Relaxed crystal structures

CuAlOSe (P4/nmm), relaxed in HSE06:
{"group": "P4/nmm", "origin": 2, "cell": {"a": 3.52, "c": 8.706}, "sites": [["Cu", "2a", 0.75, 0.25, 0], ["Al", "2c", 0.25, 0.25, 0.4082], ["O", "2b", 0.75, 0.25, 0.5], ["Se", "2c", 0.25, 0.25, 0.795]]}

NdCuOTe (P4/nmm), relaxed in HSE06:
{"group": "P4/nmm", "origin": 2, "cell": {"a": 4.112, "c": 9.443}, "sites": [["Nd", "2c", 0.25, 0.25, 0.379], ["Cu", "2a", 0.75, 0.25, 0], ["O", "2b", 0.75, 0.25, 0.5], ["Te", "2c", 0.25, 0.25, 0.8202]]}

SmCuAsO (P4/nmm), relaxed in HSE06:
{"group": "P4/nmm", "origin": 2, "cell": {"a": 3.986, "c": 8.549}, "sites": [["Sm", "2c", 0.25, 0.25, 0.3666], ["Cu", "2a", 0.75, 0.25, 0], ["As", "2c", 0.25, 0.25, 0.8376], ["O", "2b", 0.75, 0.25, 0.5]]}

TbCuAsO (P4/nmm), relaxed in HSE06:
{"group": "P4/nmm", "origin": 2, "cell": {"a": 3.887, "c": 8.738}, "sites": [["Tb", "2c", 0.25, 0.25, 0.3723], ["Cu", "2a", 0.75, 0.25, 0], ["As", "2c", 0.25, 0.25, 0.831], ["O", "2b", 0.75, 0.25, 0.5]]}

CuAlOTe (P4/nmm), relaxed in HSE06:
{"group": "P4/nmm", "origin": 2, "cell": {"a": 3.598, "c": 9.473}, "sites": [["Cu", "2a", 0.75, 0.25, 0], ["Al", "2c", 0.25, 0.25, 0.4176], ["O", "2b", 0.75, 0.25, 0.5], ["Te", "2c", 0.25, 0.25, 0.7959]]}

BiCuOSe (P4/nmm), relaxed in HSE06:
{"group": "P4/nmm", "origin": 2, "cell": {"a": 3.917, "c": 9.011}, "sites": [["Bi", "2c", 0.25, 0.25, 0.3621], ["Cu", "2a", 0.75, 0.25, 0], ["O", "2b", 0.75, 0.25, 0.5], ["Se", "2c", 0.25, 0.25, 0.8242]]}

DyCuOSe (P4/nmm), relaxed in HSE06:
{"group": "P4/nmm", "origin": 2, "cell": {"a": 3.872, "c": 8.77}, "sites": [["Dy", "2c", 0.25, 0.25, 0.3736], ["Cu", "2a", 0.75, 0.25, 0], ["O", "2b", 0.75, 0.25, 0.5], ["Se", "2c", 0.25, 0.25, 0.8166]]}

LaCuOS (P4/nmm), relaxed in HSE06:
{"group": "P4/nmm", "origin": 2, "cell": {"a": 3.984, "c": 8.561}, "sites": [["La", "2c", 0.25, 0.25, 0.3537], ["Cu", "2a", 0.75, 0.25, 0], ["O", "2b", 0.75, 0.25, 0.5], ["S", "2c", 0.25, 0.25, 0.8386]]}
